Relaxed surfaces of Ba3Ag4Au4 (Immm)

Miller indices refer to the conventional cell with roughly a = 4.4 Å, b = 4.7 Å, c = 29.6 Å. A slab's termination, or an adsorbate's site, needn't be the most stable one. Unless it was free, the lattice is the bulk crystal's, which may come from another functional.

A (114) slab (16 Ag, 16 Au and 12 Ba atoms), relaxed in r2SCAN:
44
Lattice="6.3763 0 0 2.7868 15.9379 0 0 0 26.1154" pbc="T T F"
Au 5.249 6.159 8.202
Au 3.239 10.709 8.42
Ba 2.016 7.398 8.492
Ag 7.896 15.323 8.459
Ba 6.504 12.05 8.658
Ba 2.029 0.855 8.926
Ag 3.576 4.059 8.908
Ag 6.958 4.095 8.941
Ag 5.147 8.79 8.872
Au 3.317 13.388 9.16
Au 5.276 1.923 9.452
Au 6.804 9.534 10.949
Au 2.129 5.096 11.011
Ag 5.089 14.115 11.125
Ba 5.338 6.27 11.426
Ag 0.547 2.815 11.63
Ba 3.603 10.857 11.626
Ag 3.857 2.916 11.704
Ba 8.245 15.433 11.781
Ag 2.168 7.647 11.944
Au 6.767 12.125 12.046
Au 2.268 0.665 12.272
Au 5.512 3.839 13.843
Au 3.801 8.317 14.07
Ag 8.4 12.795 14.172
Ba 2.323 5.009 14.335
Ag 3.923 1.588 14.412
Ag 0.857 1.689 14.485
Ba 6.965 9.585 14.489
Ba 5.23 14.172 14.689
Ag 5.479 6.326 14.991
Au 8.439 15.346 15.104
Au 3.764 10.908 15.166
Au 2.505 2.581 16.664
Au 7.25 7.054 16.955
Ag 0.823 0.409 17.174
Ag 4.205 0.445 17.207
Ba 5.752 3.649 17.19
Ag 5.421 11.652 17.244
Ba 4.063 8.392 17.457
Ba 8.552 13.044 17.623
Ag 2.671 5.119 17.656
Au 7.329 9.733 17.695
Au 5.319 14.282 17.913

A (112) slab (16 Ag, 16 Au and 12 Ba atoms), relaxed in r2SCAN with the first 18 atoms held:
44
Lattice="6.3763 0 0 -0.2007 14.9547 0 0 0 27.6386" pbc="T T F"
Ag 5.284 1.117 11.635
Ba 2.096 2.558 11.949
Au 5.284 3.79 12.217
Au 0.401 11.554 12.28
Ba 3.589 12.924 12.578
Au 2.096 7.102 12.939
Au 0.401 14.294 12.876
Ba 5.284 8.335 13.207
Ag 2.096 9.775 13.521
Ag 0.602 5.041 14.118
Ag 3.79 5.175 14.147
Ag 2.296 0.44 14.744
Ba 5.485 1.881 15.058
Au 2.296 3.113 15.326
Au 3.79 10.877 15.389
Ba 0.602 12.247 15.687
Au 5.485 6.425 16.048
Au 3.79 13.617 15.985
Ag 0.168 6.298 8.146
Ag 3.655 6.325 8.158
Ag 1.774 1.744 8.695
Ba 5.057 3.224 8.864
Au 1.918 4.416 9.085
Au 3.225 12.216 9.46
Ba 0.137 13.585 9.54
Au 3.564 0.022 9.794
Au 5.136 7.807 9.944
Ba 1.949 8.986 10.029
Ag 5.101 10.453 10.391
Ag 3.581 5.7 11.041
Ag 0.458 5.805 11.071
Ba 2.293 7.678 16.336
Ag 5.457 9.094 16.699
Ag 3.93 4.409 17.159
Ag 0.787 4.493 17.196
Ag 5.423 14.729 17.948
Ba 2.412 1.234 18.154
Au 5.583 2.473 18.263
Au 0.839 10.155 18.519
Ba 4.035 11.565 18.728
Au 0.939 12.933 18.81
Au 2.439 5.781 19.047
Ba 5.687 6.853 19.317
Ag 2.628 8.433 19.663

A (110) slab (16 Ag, 16 Au and 12 Ba atoms), relaxed in r2SCAN:
44
Lattice="6.3763 0 0 -3.1882 14.6123 0 0 0 28.5273" pbc="T T F"
Ag -1.839 11.637 8.02
Ba 1.489 10.112 8.099
Au -1.608 8.926 8.232
Au -0.062 13.111 9.472
Ba 3.103 14.574 9.485
Ag 0.157 7.361 9.744
Au 3.012 1.254 9.753
Ag 3.136 7.296 9.768
Ag 4.862 2.89 10.928
Ba 1.708 4.315 10.961
Au 4.899 5.591 11.112
Ag 1.732 11.795 11.057
Ba -1.489 10.32 11.177
Au 1.69 9.093 11.281
Au 0.184 1.417 12.52
Au 3.423 13.234 12.673
Ba 0.204 14.568 12.692
Ag 0.142 7.258 12.761
Ag 3.466 7.386 12.762
Ag 1.918 2.806 14.15
Ba 5.081 4.258 14.162
Au 1.89 5.535 14.15
Au -1.288 9.077 14.377
Ba 1.897 10.354 14.366
Ag -1.316 11.806 14.377
Ba 0.398 0.044 15.835
Ag 3.512 7.226 15.766
Ag 0.46 7.354 15.767
Au 3.556 1.379 15.855
Au 0.418 13.195 16.007
Au -1.088 5.519 17.246
Ba 2.091 4.293 17.35
Au 2.08 9.021 17.415
Ag 5.247 2.817 17.471
Ba -1.106 10.297 17.566
Ag 2.116 11.722 17.6
Ag 0.445 7.251 18.783
Ag 3.842 7.316 18.76
Au -2.41 13.359 18.775
Ba 3.876 0.038 19.043
Au 0.664 1.501 19.056
Au 2.21 5.686 20.295
Ba -0.887 4.5 20.428
Ag 2.441 2.975 20.507

A (107) slab (16 Ag, 16 Au and 12 Ba atoms), relaxed in r2SCAN:
44
Lattice="4.6485 0 0 -2.3242 21.1394 0 0 0 26.2606" pbc="T T F"
Au 0 2.04 7.99
Ag 2.324 11.114 8.234
Ag 0 4.818 8.352
Ba 0 8.611 8.541
Ba 2.324 14.733 8.721
Au 0 17.126 8.666
Ba 0 20.984 8.703
Au 2.324 6.21 9.071
Ag 2.324 3.364 9.16
Au 0 12.228 9.167
Ag 2.324 18.361 9.332
Ag 0 2.038 10.769
Ag 2.324 8.16 11.004
Au 0 14.259 11.121
Au 2.324 20.385 11.166
Ba 0 5.589 11.577
Ba 2.324 11.7 11.664
Ba 0 17.922 11.932
Au 2.324 3.116 11.971
Au 0 9.188 12.059
Ag 2.324 15.306 12.207
Ag 2.324 0.322 12.298
Ag 2.324 19.879 13.962
Ag 2.324 4.895 14.053
Au 0 11.013 14.201
Ba 0 2.279 14.328
Au 2.324 17.085 14.289
Ba 2.324 8.501 14.596
Ba 0 14.612 14.684
Au 0 5.942 15.139
Au 0 20.955 15.095
Ag 2.324 12.041 15.257
Ag 0 18.164 15.492
Ag 2.324 1.84 16.928
Au 0 7.974 17.094
Ag 2.324 16.837 17.101
Au 2.324 13.991 17.19
Ba 2.324 5.468 17.54
Au 0 3.075 17.595
Ba 2.324 20.357 17.558
Ba 0 11.59 17.719
Ag 0 15.383 17.908
Ag 2.324 9.087 18.026
Au 0 18.161 18.271
